Relaxed structures from a DFT study of an N vacancy near the interface of Al2O3 on GaN(0001)

They can include metastable forms and reference structures, such as a clean host or a free molecule. Learned potentials proposed many of the starting structures, and made any amorphous part.

A periodic cell (Al104Ga150H8N149O158, net moment 1 μB), relaxed in HSE06:
569
Lattice="11.037 11.47 0 -11.92 11.47 0 -0.3313 -0.3754 23.6772" pbc="T T T"
N -3.623 5.503 0.045
N 0.787 10.097 0.044
N 0.341 21.55 0.038
N 2.497 4.004 0.065
N -0.538 4.79 0.127
N 8.292 13.925 0.117
N -3.21 13.954 0.129
N 2.082 15.477 0.08
N -0.968 16.257 0.125
N -4.077 16.938 0.06
N 0.32 1.684 0.193
N 4.743 6.264 0.168
N 6.955 8.533 0.167
N -4.519 8.563 0.157
N -7.577 9.369 0.188
N 3.9 9.365 0.19
N 6.093 11.633 0.242
N -5.381 11.652 0.234
N -0.118 13.168 0.201
N 4.304 17.739 0.174
N 1.677 7.067 0.258
N -1.441 7.844 0.298
N -2.338 10.913 0.299
N 9.147 10.881 0.283
N 1.241 18.533 0.259
N -1.885 19.289 0.296
Ga -6.785 12.943 0.641
Ga -4.688 15.182 0.606
Ga 4.279 4.47 0.724
Ga -8.945 10.623 0.739
Ga 2.542 10.629 0.747
Ga 4.716 12.951 0.677
Ga -9.778 13.663 0.692
Ga 1.712 13.668 0.706
Ga 6.91 15.211 0.676
Ga -1.012 3.011 0.773
Ga 1.212 5.247 0.799
Ga -1.91 6.013 0.806
Ga -4.926 6.758 0.774
Ga 3.478 7.573 0.82
Ga 0.337 8.364 0.837
Ga -5.814 9.838 0.828
Ga 5.666 9.816 0.834
Ga -0.519 11.348 0.806
Ga -1.459 14.491 0.78
Ga 3.869 15.941 0.753
Ga 0.783 16.714 0.805
Ga -2.355 17.458 0.809
Ga -5.367 18.194 0.794
Ga 3.038 19.048 0.822
Ga -0.108 19.82 0.837
Ga -0.963 22.802 0.798
Ga -2.8 9.101 0.891
Ga 8.679 9.074 0.888
Ga -3.632 12.234 0.879
Ga 7.855 12.197 0.854
N -6.738 12.915 2.634
N 2.107 2.204 2.664
N -0.978 2.979 2.723
N 4.298 4.493 2.687
N 1.227 5.266 2.741
N -4.943 6.8 2.734
N -8.937 10.63 2.704
N 2.545 10.622 2.712
N -0.523 11.386 2.747
N 4.751 12.906 2.668
N 1.68 13.676 2.677
N -1.395 14.458 2.726
N 6.958 15.204 2.676
N 3.874 15.964 2.716
N 0.804 16.741 2.746
N -0.969 22.844 2.74
N -1.866 6.03 2.756
N 3.45 7.557 2.757
N 0.358 8.337 2.771
N -2.756 9.127 2.813
N 8.725 9.084 2.811
N 5.661 9.827 2.77
N -5.82 9.877 2.764
N 7.849 12.16 2.78
N -3.632 12.267 2.806
N -2.286 17.483 2.756
N -5.342 18.172 2.756
N 3.005 19.044 2.758
N -0.084 19.804 2.771
Ga -6.213 14.712 3.2
Ga -8.487 12.418 3.334
Ga 2.997 12.406 3.345
Ga 5.204 14.684 3.333
Ga 0.351 1.7 3.356
Ga 2.548 3.974 3.354
Ga -0.538 4.758 3.386
Ga -3.637 5.506 3.361
Ga 4.779 6.26 3.354
Ga 1.679 7.045 3.392
Ga -1.421 7.822 3.391
Ga 6.971 8.525 3.41
Ga -4.519 8.583 3.407
Ga -7.602 9.371 3.37
Ga 3.874 9.352 3.375
Ga 0.797 10.118 3.405
Ga -2.305 10.932 3.406
Ga 9.179 10.879 3.4
Ga 6.072 11.641 3.369
Ga -5.404 11.684 3.365
Ga -0.079 13.174 3.366
Ga 8.285 13.956 3.371
Ga -3.187 14.095 3.44
Ga 2.118 15.45 3.364
Ga -0.954 16.228 3.396
Ga -4.008 16.849 3.419
Ga 4.328 17.749 3.359
Ga 1.241 18.522 3.396
Ga -1.857 19.273 3.396
Ga 0.357 21.587 3.401
N -6.237 14.707 5.217
N 0.353 1.695 5.314
N 2.551 3.984 5.311
N -0.529 4.751 5.339
N -3.624 5.519 5.312
N 4.768 6.291 5.307
N 1.67 7.043 5.339
N -1.411 7.812 5.34
N -4.506 8.593 5.348
N -7.604 9.363 5.321
N 3.872 9.354 5.325
N 0.789 10.109 5.348
N 9.191 10.88 5.347
N 6.083 11.649 5.317
N -5.392 11.658 5.313
N -8.485 12.415 5.293
N 2.991 12.406 5.305
N -0.082 13.167 5.324
N 8.304 13.94 5.326
N 5.208 14.694 5.294
N 2.109 15.455 5.323
N 4.325 17.763 5.312
N 1.233 18.517 5.344
N -1.846 19.279 5.345
N 0.352 21.581 5.345
N 6.974 8.583 5.35
N -2.287 10.888 5.35
N -3.156 13.937 5.389
N -0.962 16.223 5.351
N -4.055 16.998 5.364
Ga -4.941 6.799 5.95
Ga 3.439 7.563 5.95
Ga -6.717 12.938 5.918
Ga 4.753 12.917 5.948
Ga -7.582 15.962 5.896
Ga 3.883 15.972 5.927
Ga -0.082 -0.082 5.991
Ga 2.111 2.203 5.967
Ga -0.964 2.964 5.976
Ga -4.066 3.739 5.95
Ga 1.234 5.26 5.983
Ga -1.861 6.027 5.963
Ga 6.535 6.797 5.96
Ga -8.037 7.573 5.951
Ga 0.35 8.323 5.986
Ga -2.727 9.097 5.973
Ga 8.753 9.09 5.977
Ga -5.838 9.878 5.956
Ga 5.641 9.866 5.957
Ga -8.924 10.638 5.969
Ga 2.551 10.629 5.976
Ga -0.522 11.391 5.997
Ga -3.624 12.151 5.974
Ga 7.853 12.151 5.961
Ga 1.675 13.672 5.978
Ga -1.387 14.438 6.003
Ga -4.5 15.21 5.966
Ga 0.798 16.735 5.993
Ga -2.288 17.499 5.986
Ga -0.086 19.796 5.989
N 4.324 4.508 7.849
N 2.102 2.202 7.928
N -0.954 2.953 7.936
N -4.059 3.742 7.899
N -1.865 6.023 7.914
N -4.931 6.817 7.894
N 6.544 6.817 7.903
N -8.044 7.577 7.901
N 3.432 7.572 7.899
N 0.353 8.314 7.94
N -2.707 9.094 7.923
N -5.841 9.886 7.902
N 5.638 9.882 7.904
N -8.938 10.634 7.918
N 2.539 10.629 7.924
N -11.988 11.377 7.947
N -3.621 12.139 7.925
N 7.858 12.141 7.913
N -6.737 12.931 7.874
N 4.741 12.922 7.895
N 1.664 13.672 7.939
N -4.503 15.211 7.913
N 3.879 15.984 7.871
N -2.3 17.494 7.932
N -0.086 19.787 7.942
N -3.149 20.562 7.926
N 1.224 5.26 7.954
N -0.508 11.378 7.953
N -1.386 14.426 7.959
N 0.786 16.733 7.965
Ga -2.735 2.455 8.535
Ga 2.581 3.98 8.532
Ga -6.703 6.302 8.488
Ga 4.773 6.295 8.484
Ga -4.495 8.621 8.511
Ga 6.983 8.618 8.516
Ga -7.608 9.368 8.535
Ga 3.87 9.363 8.537
Ga -5.406 11.679 8.548
Ga -3.175 13.925 8.541
Ga -6.281 14.707 8.504
Ga 5.2 14.706 8.502
Ga 2.138 15.45 8.546
Ga 0.356 1.672 8.625
Ga -0.567 4.749 8.574
Ga -3.629 5.53 8.554
Ga 1.682 7.056 8.572
Ga -1.407 7.79 8.582
Ga -10.68 10.088 8.61
Ga 0.797 10.084 8.613
Ga -2.277 10.881 8.581
Ga 9.201 10.882 8.575
Ga 6.077 11.673 8.552
Ga -8.488 12.408 8.572
Ga 2.989 12.402 8.584
Ga -0.081 13.14 8.637
Ga -1.003 16.222 8.591
Ga -4.07 17.001 8.559
Ga 1.244 18.53 8.576
Ga -1.845 19.263 8.589
N -6.69 6.322 10.411
N 4.786 6.318 10.409
N -4.484 8.672 10.443
N 6.995 8.67 10.447
N -6.286 14.729 10.428
N 5.196 14.728 10.427
N -2.733 2.461 10.471
N 2.605 3.98 10.496
N -0.598 4.747 10.549
N -3.659 5.536 10.516
N -1.403 7.755 10.536
N -7.62 9.38 10.475
N 3.858 9.377 10.478
N -2.254 10.889 10.527
N 9.225 10.889 10.523
N -5.43 11.724 10.495
N 6.053 11.72 10.499
N -8.516 12.401 10.53
N 2.963 12.398 10.539
N -3.174 13.93 10.477
N 2.165 15.449 10.507
N -4.1 17.006 10.521
N -1.843 19.228 10.542
N 0.351 1.64 10.623
N 1.703 7.03 10.556
N -10.668 10.022 10.576
N 0.809 10.02 10.579
N -0.088 13.108 10.633
N -1.037 16.218 10.562
N 1.263 18.502 10.561
Ga -4.082 3.722 11.048
Ga 1.228 5.218 11
Ga -4.525 15.192 11.048
Ga 0.79 16.69 11.008
Ga -1 2.932 11.138
Ga 4.38 4.558 11.071
Ga -4.959 6.875 11.064
Ga 6.517 6.873 11.066
Ga -7.981 7.591 11.08
Ga 3.496 7.588 11.079
Ga -2.699 9.112 11.088
Ga 8.78 9.113 11.09
Ga -5.842 9.927 11.054
Ga 5.637 9.925 11.058
Ga -1.441 14.402 11.144
Ga 3.942 16.029 11.07
Ga 2.128 2.219 11.199
Ga 0.344 8.238 11.25
Ga -8.933 10.619 11.204
Ga 2.545 10.616 11.208
Ga -3.635 12.147 11.164
Ga 7.846 12.147 11.163
Ga -6.768 12.995 11.161
Ga 4.714 12.994 11.162
Ga 1.689 13.687 11.208
Ga -1.94 6.024 11.268
Ga -11.981 11.273 11.292
Ga -0.503 11.272 11.297
Ga -2.381 17.495 11.273
Ga -0.095 19.71 11.253
H -3.603 12.108 12.704
H 7.889 12.116 12.703
O 1.092 5.034 12.832
O -4.884 7.395 12.828
O 6.592 7.392 12.83
O 0.656 16.503 12.839
O -7.585 7.512 12.88
O 3.891 7.51 12.88
O -2.394 8.967 12.918
O -6.141 9.999 12.871
O 5.337 9.996 12.874
O -7.117 13.403 12.934
O 4.367 13.404 12.933
O -4.607 14.844 12.872
O 6.875 14.845 12.871
O -7.163 16.243 12.921
O 4.322 16.245 12.921
O -2.838 20.437 12.92
O 1.84 2.466 13.041
O 1.399 13.935 13.048
O -1.085 3.007 13.077
O -2.441 6.141 13.131
O -0.238 10.712 13.094
O -8.917 10.841 13.092
O 2.562 10.841 13.097
O -1.527 14.477 13.082
O -2.884 17.61 13.134
O -0.681 22.182 13.091
O 0.23 7.857 13.161
O -0.212 19.325 13.163
Al -3.327 7.68 13.659
Al -6.322 14.772 13.743
Al 5.159 14.773 13.742
Al -3.772 19.148 13.66
Al 0.507 3.593 13.784
Al -6.174 8.387 13.799
Al 5.302 8.384 13.801
Al 0.065 15.064 13.789
Al -2.757 2.904 13.882
Al 4.032 6.077 13.912
Al 0.835 6.38 13.937
Al -7.308 10.893 13.932
Al 4.172 10.89 13.935
Al -3.201 14.375 13.883
Al 3.595 17.549 13.91
Al 0.396 17.85 13.941
Al -0.902 9.211 14.065
Al -1.344 20.679 14.064
Al -10.346 11.138 14.31
Al 1.133 11.142 14.312
Al -9.09 13.87 14.532
Al 2.389 13.873 14.538
O -3.269 12.804 14.749
O -0.292 5.238 14.826
O 2.43 6.202 14.752
O -4.505 8.625 14.846
O 6.971 8.622 14.848
O 8.21 12.803 14.75
O -0.733 16.707 14.826
O 1.994 17.67 14.752
Al -2.143 5.742 14.91
Al -2.585 17.21 14.912
O -7.218 9.422 14.967
O 4.259 9.421 14.971
O -6.394 11.943 15.009
O 5.083 11.942 15.011
O -7.803 15.047 15.004
O 3.677 15.051 15.003
O -6.39 6.869 15.053
O 5.086 6.866 15.054
O -1.837 7.627 15.102
O -2.284 19.095 15.103
O 0.416 0.782 15.18
O -2.51 4.025 15.176
O 0.708 9.629 15.237
O 9.445 10.25 15.212
O -2.032 10.253 15.212
O -8.886 12.218 15.223
O 2.592 12.222 15.229
O -0.026 12.257 15.178
O -5.268 14.448 15.221
O 6.211 14.447 15.223
O -2.954 15.495 15.177
O 0.264 21.093 15.233
O 1.345 3.145 15.355
Al -1.777 11.979 15.366
Al 9.701 11.975 15.367
O 0.905 14.62 15.36
Al -4.902 12.644 15.584
Al 6.576 12.643 15.585
O -3.953 5.946 15.662
O -4.395 17.415 15.67
Al -3.511 9.642 15.932
Al 7.966 9.639 15.932
Al -4.974 7.329 16.118
Al 6.5 7.327 16.121
Al -4.02 4.224 16.285
Al -4.463 15.693 16.288
Al 2.421 6.492 16.501
O -4.223 11.094 16.546
O 7.253 11.09 16.545
Al -7.426 12.31 16.497
Al 4.052 12.31 16.499
Al 1.987 17.96 16.5
Al 0.617 1.979 16.636
Al -0.164 5.071 16.628
Al 0.179 13.448 16.638
Al -0.598 16.542 16.628
Al -7.406 9.156 16.654
Al 4.069 9.158 16.659
Al -7.583 15.42 16.733
Al 3.9 15.424 16.73
O -1.156 1.451 16.835
O -8.888 8.215 16.834
O 2.584 8.218 16.84
O -1.596 12.924 16.835
O 0.745 6.504 16.886
Al 0.971 9.091 16.889
O 0.308 17.979 16.877
Al 0.527 20.543 16.883
O -1.752 5.828 16.959
Al -1.865 7.611 17.02
O -2.187 17.296 16.96
Al -2.312 19.077 17.017
O -3.511 8.282 17.077
O 7.965 8.28 17.08
O -5.775 12.903 17.198
O 5.704 12.899 17.201
O -6.151 8.054 17.348
O -8.115 13.829 17.293
O 3.371 13.833 17.294
O 3.223 5.213 17.408
O 5.323 8.055 17.351
O -0.717 8.901 17.439
O -6.006 15.982 17.372
O 5.476 15.985 17.371
O 2.785 16.682 17.411
O -1.162 20.362 17.435
O -0.016 3.562 17.507
O -7.503 10.748 17.454
O 3.971 10.752 17.46
O -0.445 15.035 17.51
O -2.979 3.821 17.77
O -3.416 15.29 17.768
Al -1.931 2.456 18.024
Al -2.368 13.927 18.026
Al -4.778 11.83 18.066
Al 6.699 11.822 18.067
O -10.424 12.872 18.13
O 1.053 12.868 18.127
O -9.94 9.84 18.466
O 1.541 9.852 18.477
Al -2.426 5.36 18.694
O 8.046 12.644 18.747
Al -2.861 16.826 18.693
O -3.431 12.65 18.75
O -1.792 7.223 18.998
Al -8.662 13.782 18.974
Al 2.857 13.794 18.983
O -2.233 18.685 19.002
Al -6.414 7.683 19.064
Al 5.059 7.683 19.066
Al -1.214 9.312 19.117
Al -1.658 20.773 19.114
O -5.58 10.798 19.248
O 5.9 10.787 19.249
Al -10.402 11.436 19.197
Al 1.081 11.45 19.209
Al -6.042 16.113 19.197
Al 5.444 16.111 19.197
O 2.112 3.689 19.345
O -0.642 11.027 19.318
O -1.089 22.492 19.294
Al 0.289 3.477 19.382
O -0.786 4.967 19.448
Al 2.914 5.324 19.37
O -6.836 6.016 19.418
O 4.634 6.016 19.414
O -7.744 8.811 19.422
O 3.732 8.815 19.428
O -2.803 10.124 19.373
O 8.673 10.113 19.38
Al -7.398 10.648 19.351
Al 4.08 10.652 19.358
Al -0.137 14.94 19.383
O 1.689 15.15 19.358
Al 2.481 16.793 19.376
O -0.934 2.201 19.5
O 1.657 6.649 19.462
O -1.37 13.673 19.502
O -1.219 16.43 19.452
O 1.22 18.113 19.457
O -8.546 12.053 19.584
O 2.943 12.073 19.601
O -3.951 5.207 19.707
Al 1.926 8.451 19.658
Al -2.071 11.977 19.688
Al 9.407 11.971 19.682
O -7.135 14.749 19.667
O 4.361 14.749 19.679
O -4.391 16.67 19.699
Al 1.489 19.916 19.651
Al -0.214 6.671 19.819
Al -0.651 18.136 19.818
O -4.997 8.109 19.948
O 6.482 8.092 19.949
Al -4.375 9.697 19.878
Al 7.1 9.682 19.881
O 0.095 8.507 20.091
O -0.342 19.971 20.083
O -10.362 11.17 21.126
O 1.13 11.193 21.14
O 0.512 3.634 21.305
O 3.039 5.131 21.3
O -7.519 10.621 21.319
O 3.966 10.623 21.325
O -5.192 13.598 21.337
O 0.091 15.097 21.312
O 2.601 16.609 21.304
O -2.617 12.112 21.422
O 8.864 12.095 21.414
O 6.283 13.566 21.352
O -9.45 8.644 21.471
O 2.025 8.657 21.475
O -8.579 13.739 21.495
Al -6.715 14.413 21.513
O 5.357 16.248 21.539
O -6.124 16.254 21.516
O -2.53 3.859 21.59
O -0.717 6.322 21.56
O -4.247 9.765 21.645
O 2.957 13.756 21.55
Al 4.792 14.417 21.563
O -2.96 15.332 21.588
Al -4.329 16.589 21.632
O -1.148 17.787 21.558
Al -3.885 5.135 21.655
O -3.47 6.926 21.732
O 4.815 7.643 21.75
O 7.228 9.745 21.65
Al -8.786 11.916 21.661
Al 2.714 11.927 21.68
O -3.914 18.374 21.741
O -1.905 20.72 21.75
O -6.658 7.645 21.75
O -1.464 9.274 21.76
Al 0.464 9.601 21.773
Al 0.021 21.049 21.766
Al 2.211 3.641 21.851
Al -0.888 4.525 21.922
Al -4.858 8.075 21.896
Al 6.617 8.056 21.903
Al -3.586 13.618 21.907
Al 7.894 13.604 21.908
Al 1.79 15.116 21.865
Al -1.315 15.991 21.92
Al 4.468 5.895 21.983
Al -7.826 9.005 22.009
Al 3.652 9.006 22.012
Al 4.031 17.368 21.99
Al -1.863 7.535 22.15
Al 8.754 10.469 22.141
Al -2.305 18.986 22.149
Al -2.728 10.489 22.156
H -0.037 1.288 22.852
H 1.343 6.721 22.917
H -5.652 11.235 22.894
H 5.797 11.224 22.901
H -0.468 12.773 22.859
H 0.907 18.187 22.918
N -6.757 14.317 23.547
N -8.854 11.974 23.637
N 2.645 11.984 23.656
N 4.814 14.335 23.657
